Relaxed structures: Fm-3m SrSe(100) on Cm B4C(010)

4 cells of SrSe(100) on 2 of B4C(010), with [01-1] along [100]; the film is strained by +2.2% and −3.3% in the plane and +0.4% along its normal. The learned potential PET-MAD placed the film on the substrate, for up to three pairs of terminations. DFT then relaxed up to 6 Å on each side of the interface, with the rest of the substrate held and the rest of the film rigid, and the same atoms of each slab alone.

The strained slab of Fm-3m SrSe(100) alone (24 Se and 24 Sr atoms), relaxed in r2SCAN+rVV10:
48
Lattice="-4.2107 7.6664 0 -5.8719 -7.6664 0 0 0 28.8" pbc="T T F"
Se -3.64 -4.29 6.567
Sr -6.684 -3.333 6.649
Se -5.743 -0.458 6.564
Sr -8.789 0.5 6.65
Se -1.756 1.458 6.565
Sr -4.8 2.416 6.649
Se -3.86 5.292 6.564
Sr -2.695 -1.418 6.651
Sr -3.639 -4.292 9.689
Se -6.687 -3.332 9.716
Se -2.698 -1.416 9.716
Sr -5.744 -0.458 9.689
Se -8.793 0.501 9.716
Sr -1.756 1.458 9.689
Se -4.803 2.418 9.716
Sr -3.861 5.291 9.689
Se -3.642 -4.292 12.83
Sr -6.689 -3.334 12.83
Sr -2.7 -1.417 12.83
Se -5.747 -0.459 12.83
Sr -8.794 0.499 12.83
Se -1.759 1.458 12.83
Sr -4.806 2.416 12.83
Se -3.864 5.291 12.83
Sr -3.642 -4.292 15.969
Se -6.689 -3.334 15.969
Se -2.7 -1.417 15.969
Sr -5.747 -0.459 15.969
Se -8.794 0.499 15.969
Sr -1.759 1.458 15.969
Se -4.806 2.416 15.969
Sr -3.864 5.291 15.969
Se -3.64 -4.288 19.083
Sr -6.681 -3.333 19.109
Sr -2.692 -1.416 19.109
Se -5.745 -0.455 19.083
Sr -8.786 0.5 19.109
Se -1.757 1.461 19.083
Sr -4.797 2.417 19.109
Se -3.862 5.295 19.083
Sr -3.638 -4.29 22.151
Se -6.685 -3.331 22.236
Se -2.696 -1.414 22.236
Sr -5.743 -0.457 22.151
Se -8.79 0.502 22.236
Sr -1.754 1.46 22.151
Se -4.802 2.419 22.236
Sr -3.86 5.293 22.151
